Relaxed point defects in Sc3Zr6C8 (P1)

Each is one defect in a periodic cell, named by the atoms that it adds and removes. Nearby atoms may have rearranged, and its site needn't be the most stable one. Unless it was free, the lattice is the bulk crystal's, which may come from another functional.

One interstitial He atom (C24HeSc9Zr18, net moment 0.8 μB), relaxed in LDA with the lattice free:
52
Lattice="2.8505 1.6528 8.0456 0.0286 9.839 0.0006 -8.5494 4.9179 -0.0002" pbc="T T T"
C -2.83 1.666 0.023
C 0.003 3.255 0.01
C -5.68 6.585 0.025
C -2.836 8.182 0.012
C -8.514 11.514 0.024
C -5.682 13.104 0.013
Zr -1.048 1.769 1.429
Zr -3.88 3.184 1.393
Sc -6.505 4.924 1.416
Sc -0.832 4.923 1.386
Zr -3.874 6.656 1.401
Zr -6.721 8.099 1.39
Zr -1.029 8.072 1.417
Sc -3.67 9.842 1.382
Zr -6.713 11.581 1.397
C 0.934 1.655 2.656
C -1.911 3.288 2.671
C -4.713 4.915 2.672
C -1.908 6.568 2.663
C -4.747 8.196 2.666
C 0.96 8.201 2.662
C -7.557 9.833 2.667
C -1.842 9.832 2.658
C -4.745 11.497 2.66
Zr -0.004 3.291 4.039
Zr -2.835 4.925 3.984
Zr -2.846 8.204 4.04
Zr -5.68 9.846 3.976
Zr 0.028 9.843 3.975
Zr -5.685 13.118 4.04
Zr -5.693 6.558 4.094
Zr 0.016 6.555 4.093
Zr -2.83 11.479 4.083
C 1.903 3.287 5.392
C -0.907 4.936 5.365
C -3.816 6.556 5.385
C 1.895 6.555 5.379
C -0.939 8.21 5.386
C -3.743 9.861 5.356
C -0.949 11.473 5.374
C -3.773 13.115 5.381
C -6.586 14.777 5.372
Zr 1.031 4.816 6.642
Sc -4.653 8.324 6.617
Sc 1.037 8.293 6.648
Zr -1.812 9.741 6.635
Sc 0.835 11.467 6.624
Sc -1.805 13.208 6.644
Zr -4.632 14.628 6.611
Sc -1.997 6.55 6.653
Sc -4.836 11.467 6.651
He -5.57 6.741 7.911
